Relaxed surfaces of NbMoN (P4/nmm)

Miller indices refer to the conventional cell with roughly a = 3.1 Å, c = 7.8 Å. A slab's termination, or an adsorbate's site, needn't be the most stable one. Unless it was free, the lattice is the bulk crystal's, which may come from another functional.

A (001) slab (4 Mo, 4 N and 4 Nb atoms), relaxed in r2SCAN:
12
Lattice="3.091 0 0 0 3.091 0 0 0 28.3789" pbc="T T F"
N 0.773 0.773 7.388
Nb 2.318 2.318 7.722
Mo 0.773 0.773 9.545
Mo 2.318 2.318 11.047
Nb 0.773 0.773 12.908
N 2.318 2.318 13.195
N 0.773 0.773 15.184
Nb 2.318 2.318 15.471
Mo 0.773 0.773 17.332
Mo 2.318 2.318 18.834
Nb 0.773 0.773 20.656
N 2.318 2.318 20.991

A (001) slab with H added as an adsorbate (1 H, 16 Mo, 16 N and 16 Nb atoms), relaxed in r2SCAN with the first 24 atoms held:
49
Lattice="6.1821 0 0 0 6.1821 0 0 0 28.3789" pbc="T T F"
N 0.773 0.773 6.138
N 3.864 0.773 6.138
N 0.773 3.864 6.138
N 3.864 3.864 6.138
Nb 2.318 2.318 6.472
Nb 5.409 2.318 6.472
Nb 2.318 5.409 6.472
Nb 5.409 5.409 6.472
Mo 0.773 0.773 8.295
Mo 3.864 0.773 8.295
Mo 0.773 3.864 8.295
Mo 3.864 3.864 8.295
Mo 2.318 2.318 9.797
Mo 5.409 2.318 9.797
Mo 2.318 5.409 9.797
Mo 5.409 5.409 9.797
Nb 0.773 0.773 11.658
Nb 3.864 0.773 11.658
Nb 0.773 3.864 11.658
Nb 3.864 3.864 11.658
N 2.318 2.318 11.945
N 5.409 2.318 11.945
N 2.318 5.409 11.945
N 5.409 5.409 11.945
N 0.773 0.773 13.926
N 3.864 0.773 13.933
N 0.773 3.864 13.933
N 3.864 3.864 13.939
Nb 2.318 2.318 14.226
Nb 5.409 2.318 14.226
Nb 2.318 5.409 14.226
Nb 5.409 5.409 14.226
Mo 0.773 0.773 16.084
Mo 3.864 0.773 16.094
Mo 0.773 3.864 16.094
Mo 3.864 3.864 16.101
Mo 2.314 2.314 17.57
Mo 5.413 2.314 17.57
Mo 2.314 5.413 17.57
Mo 5.413 5.413 17.57
Nb 3.864 0.773 19.419
Nb 0.773 3.864 19.419
Nb 3.864 3.864 19.429
Nb 0.773 0.773 19.574
N 2.334 2.334 19.706
N 5.393 2.334 19.706
N 2.334 5.393 19.706
N 5.393 5.393 19.706
H 0.773 0.773 21.372

A (001) slab with OH added as an adsorbate (1 H, 16 Mo, 16 N, 16 Nb and 1 O atoms), relaxed in r2SCAN with the first 24 atoms held:
50
Lattice="6.1821 0 0 0 6.1821 0 0 0 28.3789" pbc="T T F"
N 0.773 0.773 6.138
N 3.864 0.773 6.138
N 0.773 3.864 6.138
N 3.864 3.864 6.138
Nb 2.318 2.318 6.472
Nb 5.409 2.318 6.472
Nb 2.318 5.409 6.472
Nb 5.409 5.409 6.472
Mo 0.773 0.773 8.295
Mo 3.864 0.773 8.295
Mo 0.773 3.864 8.295
Mo 3.864 3.864 8.295
Mo 2.318 2.318 9.797
Mo 5.409 2.318 9.797
Mo 2.318 5.409 9.797
Mo 5.409 5.409 9.797
Nb 0.773 0.773 11.658
Nb 3.864 0.773 11.658
Nb 0.773 3.864 11.658
Nb 3.864 3.864 11.658
N 2.318 2.318 11.945
N 5.409 2.318 11.945
N 2.318 5.409 11.945
N 5.409 5.409 11.945
N 0.773 0.773 13.93
N 3.864 0.773 13.931
N 0.773 3.864 13.931
N 3.864 3.864 13.934
Nb 2.32 2.32 14.224
Nb 5.409 2.319 14.223
Nb 2.319 5.409 14.223
Nb 5.407 5.407 14.224
Mo 0.773 0.772 16.087
Mo 3.865 0.772 16.091
Mo 0.772 3.865 16.091
Mo 3.865 3.864 16.095
Mo 2.313 2.312 17.566
Mo 5.408 2.319 17.562
Mo 2.32 5.407 17.563
Mo 5.417 5.416 17.58
Nb 3.857 0.775 19.407
Nb 0.776 3.857 19.407
Nb 3.864 3.863 19.414
Nb 0.772 0.77 19.643
N 2.343 2.342 19.703
N 5.382 2.342 19.694
N 2.343 5.381 19.694
N 5.389 5.388 19.728
O 0.839 0.827 21.632
H 0.252 0.244 22.119
